Relaxed surfaces of RuGe11Si12O48 (C2)

Miller indices refer to the conventional cell with roughly a = 17.2 Å, b = 9.9 Å, c = 11.1 Å, beta = 90.0°. A slab's termination, or an adsorbate's site, needn't be the most stable one. Unless it was free, the lattice is the bulk crystal's, which may come from another functional.

A (111) slab (22 Ge, 96 O, 2 Ru and 24 Si atoms), relaxed in r2SCAN with the first 64 atoms held:
144
Lattice="9.9015 0 0 4.9038 14.0083 0 0 0 28.6572" pbc="T T F"
Si 8.55 0.628 12.162
Si 3.533 0.722 12.163
O 1.626 3.777 12.232
O 6.468 3.886 12.156
Ge 6.006 7.729 12.199
O 4.093 10.635 12.245
O 9.021 10.704 12.25
O 4.371 2.112 12.318
Ge 10.94 7.689 12.272
O 9.328 2.011 12.507
O 6.951 9.15 12.536
O 6.989 0.786 12.618
Si 2.591 5.019 12.644
Si 7.514 5.054 12.598
O 11.906 9.099 12.583
Ge 5.107 11.994 12.622
Ge 10.012 12.087 12.621
O 2.015 0.974 12.687
O 4.396 8.028 12.766
O 9.331 8.065 12.785
O 6.664 6.367 13.037
O 14.048 13.391 12.998
O 9.064 13.496 13.016
Ru 6.068 2.314 13.129
Ge 1.04 2.369 13.052
O 11.568 6.289 13.074
Si 3.525 9.364 13.069
Si 8.465 9.414 13.056
O 3.535 4.667 13.916
O 8.436 4.653 13.875
O 6.081 11.701 14.023
O 11.003 11.764 14.005
O 8.526 9.759 14.639
O 3.585 9.716 14.653
O 1.059 2.735 14.751
O 6.061 2.875 14.897
O 9.084 1.145 15.642
O 4.166 1.179 15.62
Ge 3.503 5.078 15.607
Ge 8.433 5.063 15.57
O 11.456 8.039 15.605
O 6.536 8.064 15.633
Si 5.993 12.089 15.603
Si 10.927 12.097 15.591
O 4.461 6.493 15.934
O 9.403 6.467 15.914
O 6.848 13.446 15.864
O 11.8 13.427 15.906
Si 10.006 2.422 16.025
Ge 7.537 9.433 16.02
Ge 12.448 9.411 16.006
Si 5.048 2.453 16.109
O 6.844 5.435 16.147
O 11.789 5.414 16.126
O 4.47 12.359 16.086
O 9.41 12.38 16.09
O 9.055 3.68 16.408
Si 10.915 6.747 16.423
Si 5.976 6.774 16.441
O 6.577 10.824 16.434
O 11.479 10.802 16.394
Ge 8.446 13.784 16.438
O 4.084 3.7 16.489
Ge 13.404 13.751 16.476
O 1.913 1.987 8.192
O 6.872 1.988 8.212
O 4.596 8.882 8.287
O 9.603 8.906 8.318
O 4.026 6.337 8.883
O 8.975 6.389 8.876
O 6.378 13.277 8.9
O 11.386 13.291 8.913
O 9.496 3.566 9.034
O 4.557 3.514 9.121
O 6.959 10.673 9.088
O 11.894 10.674 9.128
Si 1.127 3.059 9.208
Si 6.111 3.058 9.252
O 1.963 4.437 9.308
O 6.908 4.464 9.269
Ge 3.599 10.031 9.261
Ge 8.576 10.058 9.253
O 4.505 11.504 9.396
O 9.456 11.55 9.373
Ge 2.079 0.77 9.51
Ge 7.109 0.775 9.523
Si 4.537 7.741 9.505
Si 9.513 7.767 9.537
Ge 8.541 4.899 9.649
Ge 3.598 4.861 9.694
Si 6.053 11.886 9.673
Si 11.004 11.913 9.682
O 1.119 1.953 10.438
O 3.47 8.66 10.383
O 8.443 8.701 10.395
O 3.45 0.381 10.543
O 8.511 0.378 10.525
O 6.212 1.967 10.494
O 10.772 7.428 10.521
O 5.834 7.453 10.459
O 6.205 12.179 11.274
O 11.124 12.223 11.28
O 3.585 5.304 11.387
O 8.556 5.287 11.359
O 1.118 2.193 17.288
O 6.029 2.168 17.377
O 3.602 9.11 17.351
O 8.565 9.219 17.424
O 10.864 7.006 18.057
O 5.921 7.062 18.074
O 8.309 0.028 18.215
O 3.399 0.084 18.169
O 3.577 5.532 18.21
O 8.496 5.478 18.233
O 10.879 12.772 18.284
O 5.926 12.863 18.432
Si 3.506 9.544 18.92
Ge 1.092 2.626 18.986
Si 8.563 9.503 19.022
Ge 6.011 2.559 19.082
Ge 9.524 6.624 19.126
Ge 4.546 6.715 19.12
O 11.849 9.878 19.239
Si 11.931 13.698 19.172
Si 7.051 13.808 19.172
O 9.338 2.989 19.341
O 4.359 10.833 19.315
O 4.375 3.03 19.419
Ge 11.024 11.395 19.397
Si 3.573 4.439 19.453
Si 8.514 4.374 19.468
O 9.401 10.786 19.539
O 2.02 3.978 19.595
O 7.049 9.842 19.585
Ru 6.131 11.396 19.641
O 6.985 3.879 19.692
O 3.956 8.215 19.75
O 6.46 1.059 19.834
O 1.605 1.187 19.801
O 8.987 8.137 19.773
O 12.018 12.538 20.373
O 7.227 12.732 20.431
O 9.353 5.426 20.46
O 4.382 5.506 20.451

A (100) slab (22 Ge, 96 O, 2 Ru and 24 Si atoms), relaxed in r2SCAN with the first 76 atoms held:
144
Lattice="9.889 0 0 0 11.1093 0 0 0 31.6145" pbc="T T F"
Ge 2.308 0.053 11.518
Ru 7.325 0.053 11.518
Si 2.293 5.608 11.518
Si 7.2 5.608 11.518
O 8.24 1.579 12.044
O 3.225 6.855 11.979
O 8.139 6.85 11.972
O 3.257 1.397 12.079
O 1.339 5.109 12.727
O 6.244 5.083 12.719
O 6.026 10.516 12.732
O 1.286 10.566 12.784
O 0.459 8.092 13.243
O 5.359 2.41 13.294
O 0.429 2.468 13.329
O 5.42 8.015 13.324
Si 3.828 1.915 13.504
Si 8.79 1.991 13.528
Ge 3.797 7.447 13.503
Ge 8.732 7.506 13.459
Si 1.335 9.326 13.828
Si 6.236 9.326 13.827
Ge 1.388 3.809 13.877
Ge 6.287 3.769 13.857
O 7.786 8.868 14
O 2.991 3.188 14.08
O 7.911 3.215 14.126
O 2.846 8.79 14.065
O 8.685 0.69 14.493
O 3.718 0.686 14.562
O 3.751 6.121 14.629
O 8.712 6.191 14.599
O 0.771 9.863 15.251
O 5.704 9.854 15.27
O 0.739 4.428 15.357
O 5.66 4.361 15.356
Ge 4.732 0.077 15.826
Ge 9.676 0.082 15.788
Si 4.724 5.603 15.818
Si 9.669 5.666 15.796
O 0.76 1.414 16.345
O 5.683 6.84 16.258
O 0.716 6.907 16.258
O 5.716 1.405 16.364
O 3.767 5.077 17.015
O 8.695 5.147 16.985
O 3.741 10.579 17.121
O 8.663 10.582 17.053
O 7.79 2.478 17.549
O 2.966 8.053 17.488
O 7.936 8.08 17.534
O 2.841 2.4 17.615
Ge 6.332 7.459 17.737
Si 1.291 1.942 17.788
Si 6.279 1.942 17.786
Ge 1.343 7.499 17.757
Ge 8.742 3.822 18.112
Si 3.845 9.277 18.087
Si 8.773 9.353 18.11
Ge 3.788 3.762 18.155
O 0.475 3.253 18.291
O 5.373 8.8 18.286
O 0.414 8.858 18.321
O 5.403 3.177 18.372
O 6.23 0.702 18.831
O 1.082 0.752 18.882
O 1.3 6.185 18.896
O 6.284 6.159 18.888
O 8.201 9.871 19.535
O 3.194 4.418 19.643
O 8.17 4.414 19.636
O 3.296 9.69 19.57
Ru 2.38 0.106 20.096
Ge 7.252 0.106 20.096
Si 2.256 5.661 20.096
Si 7.238 5.661 20.096
O 2.073 1.384 7.717
O 6.875 6.919 7.734
O 5.383 1.768 7.843
O -0.001 7.247 7.913
Ge 3.796 1.168 8.157
O 3.929 10.58 8.339
Si 8.381 6.816 8.433
O 8.55 5.207 8.553
O 4.234 5.698 8.611
O 2.616 8.287 8.623
O 7.84 2.408 8.889
Ge 5.584 6.846 8.948
Si 1.616 2.086 9.172
O 3.224 2.717 9.249
Ge 1.13 7.636 9.23
Si 6.272 2.117 9.26
O 0.518 3.237 9.287
Si 3.68 9.302 9.322
O 5.058 8.447 9.355
Ge 8.723 3.781 9.508
O 5.775 3.645 9.621
Ge 4.191 4.261 9.638
O 8.154 7.852 9.67
O 7.826 10.48 9.834
O 0.473 9.057 10.013
O 1.42 0.904 10.241
O 1.414 6.194 10.239
O 5.895 1.146 10.429
O 6.15 6.114 10.413
Si 8.77 9.211 10.376
O 3.242 9.866 10.783
O 3.293 4.418 11.098
O 8.209 4.377 11.065
O 8.65 9.609 11.908
O 3.706 1.659 19.707
O 3.264 6.891 20.55
O 8.238 6.851 20.517
O 8.186 1.402 20.831
Si 3.826 2.057 21.239
O 1.206 5.154 21.201
O 0.951 10.123 21.186
O 6.359 5.074 21.375
O 6.365 10.364 21.374
O 5.418 2.211 21.601
O 2.882 0.788 21.781
O 3.21 3.416 21.945
Ge 9.135 7.007 21.976
O 0.83 7.623 21.993
Ge 3.779 7.487 22.106
Si 8.624 1.966 22.292
O 0.113 2.821 22.259
O 5.462 8.031 22.328
Ge 6.074 3.632 22.384
O 8.169 8.551 22.366
Si 1.327 9.151 22.355
Si 6.56 9.182 22.442
Ge 0.64 4.422 22.667
O 2.896 8.86 22.726
O 7.56 2.981 22.992
O 9.178 5.57 23.003
O 3.606 6.061 23.061
Si 3.436 4.452 23.181
O 8.874 0.688 23.276
Ge 8.74 10.1 23.457
O 4.944 4.021 23.702
O 0.439 9.5 23.771
O 1.93 4.349 23.881
O 7.017 9.884 23.897

A (111) slab (22 Ge, 96 O, 2 Ru and 24 Si atoms), relaxed in r2SCAN with the first 66 atoms held:
144
Lattice="9.9015 0 0 4.9038 14.0083 0 0 0 28.6637" pbc="T T F"
O 1.059 2.735 11.387
O 6.061 2.875 11.533
Ge 3.503 5.078 12.242
Ge 8.433 5.063 12.206
O 11.456 8.039 12.241
Si 5.993 12.089 12.238
Si 10.927 12.097 12.227
O 9.084 1.145 12.278
O 4.166 1.179 12.256
O 6.536 8.064 12.269
O 9.403 6.467 12.549
O 6.848 13.446 12.5
O 11.8 13.427 12.542
O 4.461 6.493 12.57
Ge 12.448 9.411 12.641
Si 10.006 2.422 12.66
Si 5.048 2.453 12.745
Ge 7.537 9.433 12.655
O 4.47 12.359 12.721
O 9.41 12.38 12.725
O 6.844 5.435 12.783
O 11.789 5.414 12.761
O 9.055 3.68 13.043
O 11.479 10.802 13.03
O 4.084 3.7 13.124
Si 10.915 6.747 13.059
Si 5.976 6.774 13.076
O 6.577 10.824 13.07
Ge 8.446 13.784 13.073
Ge 13.404 13.751 13.112
O 1.062 2.122 13.933
O 5.98 2.085 14.008
O 3.509 9.06 14.034
O 8.577 9.098 14.005
O 11.006 7.084 14.646
O 6.044 7.121 14.659
O 3.538 0.144 14.774
O 8.481 0.132 14.806
Ge 1.042 2.509 15.629
Si 8.491 9.417 15.591
Si 3.474 9.511 15.593
O 6.408 12.675 15.586
Ge 5.977 2.47 15.702
O 9.032 5.416 15.674
O 4.058 5.485 15.68
O 4.311 10.901 15.748
O 11.468 12.566 15.662
O 9.269 10.801 15.937
O 1.988 3.93 15.966
O 6.943 3.88 16.013
O 6.929 9.575 16.048
Si 7.455 13.844 16.028
Ge 10.045 6.775 16.052
Ge 5.049 6.868 16.051
O 11.857 9.763 16.117
Si 12.433 13.808 16.074
O 4.368 2.846 16.215
O 9.334 2.809 16.196
O 9.085 8.172 16.428
O 4.1 8.277 16.446
O 1.701 1.148 16.466
O 6.605 1.07 16.504
Si 8.464 4.144 16.499
Si 3.502 4.194 16.486
Ge 10.882 11.158 16.482
Ru 6.008 11.103 16.559
O 14.407 13.358 8.218
O 12.028 6.328 8.319
O 7.082 6.385 8.29
O 9.349 13.478 8.26
O 6.316 3.916 8.818
O 7.062 0.81 8.927
O 1.496 3.796 8.889
O 3.934 10.688 8.939
O 8.908 10.734 8.934
O 2.098 1.002 9.106
O 4.445 8.095 9.131
O 9.391 8.106 9.145
Si 8.631 0.398 9.172
Si 3.652 0.53 9.294
O 9.364 1.837 9.306
Ge 6.076 7.531 9.263
Ge 11.003 7.468 9.277
O 4.434 1.928 9.445
O 6.959 9.017 9.378
O 11.897 8.952 9.401
Si 2.051 5.177 9.528
Si 6.993 5.239 9.496
Ge 4.599 12.155 9.559
Ge 9.504 12.239 9.553
Ge 1.101 2.309 9.687
Ru 6.284 2.311 9.749
Si 3.542 9.314 9.707
Si 8.514 9.358 9.699
O 10.867 6.09 10.39
O 5.987 6.178 10.408
O 13.508 13.344 10.436
O 8.242 4.783 10.454
O 3.331 4.855 10.492
O 8.519 13.384 10.488
O 5.948 11.772 10.614
O 10.873 11.844 10.594
O 3.665 9.608 11.309
O 8.625 9.64 11.302
O 8.426 13.504 17.304
O 11.13 6.597 17.407
O 6.139 6.655 17.403
O 13.418 13.533 17.352
O 8.385 4.416 18.137
O 3.416 4.451 18.126
O 1.057 2.906 18.241
O 6.018 2.887 18.233
O 10.692 11.398 18.226
O 8.317 10.173 18.284
O 13.355 10.165 18.29
O 5.75 11.457 18.404
Si 5.987 6.941 19
Si 10.941 6.928 18.995
Ge 8.408 13.955 19.001
Ge 13.364 13.967 19.049
Ge 2.041 4.07 19.158
Ge 6.99 4.061 19.153
O 9.385 7.307 19.25
Si 9.389 11.094 19.163
O 4.438 7.315 19.298
Si 4.405 11.104 19.271
O 1.87 0.393 19.36
O 6.82 0.396 19.392
Ge 3.529 8.788 19.422
Ge 8.486 8.787 19.399
Si 1.062 1.79 19.464
Si 5.999 1.784 19.466
O 4.458 1.286 19.604
O 9.425 1.292 19.647
O 6.874 8.174 19.58
O 11.817 8.173 19.555
O 6.367 5.558 19.761
O 11.311 5.558 19.786
O 8.849 12.478 19.804
O 13.727 12.484 19.882
O 9.478 9.938 20.363
O 1.877 2.846 20.475
O 6.792 2.853 20.48
O 4.425 9.943 20.47

A (20-1) slab (22 Ge, 96 O, 2 Ru and 24 Si atoms), relaxed in r2SCAN with the first 64 atoms held:
144
Lattice="9.889 0 0 4.9445 14.0778 0 0 0 28.6299" pbc="T T F"
O 5.704 4.021 12.235
Ge 3.797 7.006 12.169
Ge 8.732 6.985 12.24
O 8.139 10.936 12.225
O 13.114 10.943 12.228
Si 6.236 14.029 12.187
Si 11.224 14.03 12.188
O 10.66 4.025 12.256
O 2.846 5.598 12.542
O 10.348 12.694 12.476
Ge 4.732 2.625 12.606
Ge 9.676 2.644 12.639
O 7.786 5.576 12.641
Si 7.2 9.674 12.622
Si 12.182 9.674 12.622
O 5.42 12.683 12.587
O 7.786 13.771 12.604
O 5.42 6.664 12.658
O 12.735 13.749 12.703
O 10.348 6.653 12.768
O 0.76 1.249 13.01
O 5.716 1.244 12.989
O 3.225 8.404 13.017
O 8.139 8.411 13.02
Ge 8.732 12.362 13.005
Si 6.236 5.318 13.058
Si 11.224 5.317 13.057
Ge 13.686 12.341 13.076
O 6.244 9.99 13.894
O 11.228 10.015 13.885
O 3.718 2.912 13.98
O 8.685 2.952 14.036
O 11.175 4.97 14.64
O 6.026 5.042 14.65
O 8.712 12.013 14.71
O 13.64 11.977 14.776
O 8.24 6.8 15.495
Si 8.79 2.508 15.595
Si 3.828 2.582 15.567
O 3.257 6.677 15.633
Ge 6.287 9.641 15.597
Ge 11.277 9.685 15.589
O 5.683 13.539 15.63
O 10.605 13.592 15.589
O 2.991 1.222 15.886
O 7.911 1.173 15.866
O 5.359 2.318 16.036
O 10.318 2.251 16.043
Ge 2.308 5.269 16.007
Ru 7.325 5.269 16.007
O 5.359 8.22 15.979
O 10.318 8.288 15.971
Si 4.724 12.29 16.035
Si 9.669 12.326 15.979
O 12.88 9.317 16.128
O 7.911 9.366 16.148
Ge 1.388 0.854 16.425
Ge 6.287 0.897 16.417
O 3.257 3.861 16.381
Si 3.828 7.956 16.447
Si 8.79 8.031 16.419
O 5.66 11.024 16.425
O 10.628 11.078 16.384
O 8.24 3.739 16.519
O 8.055 12.64 8.05
O 12.878 12.71 8.209
O 5.224 5.766 8.252
O 10.101 5.797 8.317
O 3.21 1.545 8.788
O 8.387 1.339 8.944
O 5.828 8.29 8.856
O 10.718 8.334 8.884
O 5.31 11.123 9.02
O 7.821 3.948 9.085
O 2.874 4.099 9.16
Ge 6.221 4.607 9.212
O 7.894 10.183 9.195
O 10.257 11.174 9.153
Si 8.691 11.593 9.179
Si 13.664 11.624 9.21
O 5.3 3.135 9.323
Ge 11.12 4.66 9.282
O 12.839 10.232 9.288
Ru 7.535 13.994 9.287
O 10.271 3.148 9.403
Si 5.283 6.9 9.481
Si 10.175 6.949 9.527
Ge 12.715 13.913 9.544
Ge 6.263 9.782 9.627
Si 8.725 2.741 9.691
Si 3.751 2.832 9.664
Ge 11.204 9.803 9.673
O 6.344 5.962 10.352
O 11.24 6.031 10.403
O 3.98 7.224 10.416
O 8.371 12.653 10.385
O 8.89 7.249 10.49
O 13.658 12.71 10.459
O 1.219 0.229 10.557
O 6.37 0.203 10.551
O 3.649 2.445 11.237
O 8.569 2.475 11.295
O 6.216 9.421 11.341
O 11.184 9.386 11.369
O 5.911 5.283 17.301
O 11.067 5.467 17.331
O 13.62 12.55 17.306
O 8.672 12.564 17.255
O 8.831 7.694 18.039
O 3.88 7.706 18.084
O 1.557 0.624 18.172
O 6.463 0.647 18.16
O 11.195 9.244 18.196
O 6.249 9.252 18.2
O 8.855 1.834 18.253
O 3.876 1.939 18.267
Si 6.178 5.121 18.91
Si 11.16 5.157 18.93
Ge 8.724 12.181 18.966
Ge 13.651 12.164 19.017
Si 2.831 0.982 19.131
Si 7.748 0.96 19.123
O 7.745 4.756 19.126
Ge 5.28 8.058 19.097
Ge 10.207 8.056 19.087
Ge 8.647 3.276 19.283
O 2.808 4.771 19.26
O 10.36 11.73 19.317
Ge 3.708 3.294 19.409
Si 6.235 10.345 19.441
Si 11.17 10.337 19.437
O 5.402 11.73 19.369
O 10.247 3.928 19.464
O 5.301 3.949 19.619
O 5.911 6.548 19.648
O 12.703 10.833 19.646
O 7.766 10.864 19.608
O 10.79 6.544 19.694
O 8.346 13.679 19.758
O 13.207 13.654 19.792
O 2.712 2.119 20.348
O 7.637 2.154 20.28
O 5.446 9.255 20.438
O 10.349 9.261 20.421

A (110) slab (22 Ge, 96 O, 2 Ru and 24 Si atoms), relaxed in r2SCAN with the first 76 atoms held:
144
Lattice="9.9015 0 0 -0.0594 11.1092 0 0 0 31.5339" pbc="T T F"
Si 2.61 1.903 11.435
Si 7.588 1.903 11.494
Ge 7.545 7.434 11.467
Ge 2.633 7.46 11.465
O 1.564 0.708 11.801
O 6.624 0.669 11.927
O 1.632 6.141 11.996
O 6.553 6.104 11.989
O 3.532 2.366 12.692
O 8.532 2.403 12.715
O 3.673 8.02 12.737
O 8.507 8.008 12.783
O 9.309 10.513 13.013
O 4.499 5.049 13.195
O 9.458 5.081 13.195
O 4.365 10.549 13.225
Ge 6.038 0.056 13.437
Si 1.072 5.613 13.424
Si 6.011 5.582 13.427
Ru 1.164 0.059 13.532
Si 8.472 9.319 13.741
Ge 3.529 3.728 13.782
Ge 8.5 3.762 13.801
Si 3.587 9.243 13.797
O 6.886 4.345 14.007
O 1.94 4.375 14.011
O 6.953 9.838 14.001
O 2.026 9.648 14.062
O 6.103 6.819 14.476
O 1.141 6.857 14.464
O 6.056 1.385 14.558
O 1.157 1.585 14.588
O 4.181 8.77 15.221
O 9.098 8.864 15.171
O 4.151 3.146 15.29
O 9.081 3.211 15.342
Ge 0.145 7.507 15.721
Si 5.102 1.916 15.756
Si 0.144 1.992 15.805
Ge 5.142 7.434 15.778
O 4.18 0.671 16.235
O 9.164 0.686 16.196
O 4.128 6.128 16.31
O 9.055 6.186 16.272
O 6.06 2.458 16.947
O 1.077 2.474 17.029
O 1.136 8.098 17.012
O 6.115 8.06 17.065
O 6.986 5.131 17.449
O 2.039 5.12 17.517
O 1.933 10.577 17.5
O 6.882 10.566 17.455
Ge 8.54 0.075 17.702
Si 3.56 5.627 17.74
Si 8.499 5.658 17.699
Ge 3.597 0.072 17.753
Ge 1.073 3.815 18.134
Ge 6.04 3.801 18.052
Si 1.06 9.332 18.064
Si 6.027 9.332 18.078
O 4.431 4.384 18.318
O 9.365 4.426 18.31
O 4.504 9.842 18.295
O 9.445 9.86 18.286
O 8.56 6.9 18.741
O 8.536 1.407 18.822
O 3.619 6.874 18.778
O 3.577 1.417 18.855
O 6.698 3.236 19.547
O 1.612 8.799 19.491
O 6.612 8.84 19.509
O 1.701 3.198 19.625
Si 7.549 1.929 20.003
Ge 2.581 7.46 20.035
Ge 7.571 7.486 20.032
Si 2.625 1.929 20.062
O 8.027 0.737 7.608
O 2.889 6.221 7.642
O 4.948 0.361 7.832
O 9.464 5.824 7.868
Ge 1.178 6.427 8.096
Si 6.493 0.759 8.288
O 0.967 8.105 8.35
O 6.315 2.369 8.461
O 0.588 2.052 8.584
O 6.199 8.236 8.618
O 2.315 10.389 8.594
O 7.007 5.085 8.826
Ge 9.239 0.766 8.9
Si 3.364 5.506 9.089
O 4.433 4.332 9.213
O 1.737 4.904 9.191
Si 8.496 5.562 9.206
Ge 3.801 11.071 9.185
Si 1.245 9.406 9.311
O 9.783 10.299 9.332
Ge 6.092 3.74 9.461
O 6.71 10.818 9.481
Ge 0.712 3.42 9.68
Si 6.017 9.3 9.722
O 9.159 4.279 9.982
O 4.468 9.787 10.133
O 3.505 1.417 10.152
O 3.541 6.652 10.198
O 8.583 6.839 10.186
O 8.635 1.537 10.338
O 1.683 8.777 10.763
O 6.584 3.157 11.036
O 1.686 3.184 11.074
O 6.606 8.847 11.189
O 6.334 0.896 20.286
O 1.559 6.11 20.382
O 1.713 0.686 20.621
O 6.488 6.238 20.675
O 4.365 10.63 20.957
O 8.417 2.379 21.311
O 3.601 2.484 21.276
O 8.62 8.104 21.26
O 9.232 5.175 21.367
O 3.542 8.06 21.36
O 7.645 10.542 21.685
Si 0.821 5.736 21.799
Ru 5.961 0.039 21.909
O 1.562 4.103 22.006
O 4.454 5.127 22.048
Si 3.858 9.478 22.028
Si 6.024 5.691 22.15
Ge 1.407 0.037 22.225
Ge 8.477 3.872 22.234
Ge 3.37 3.847 22.341
Si 8.541 9.315 22.343
O 0.089 10.012 22.412
O 6.864 4.357 22.619
O 5.324 9.463 22.834
O 2.683 10.204 22.862
O 5.771 1.207 23.045
O 1.099 6.592 23.031
O 1.088 1.466 23.166
O 6.114 6.822 23.25
Si 1.165 3.061 23.331
O 9.548 3.542 23.635
O 7.937 8.868 23.748
O 2.699 3.346 23.932
Ge 6.304 8.282 24.322
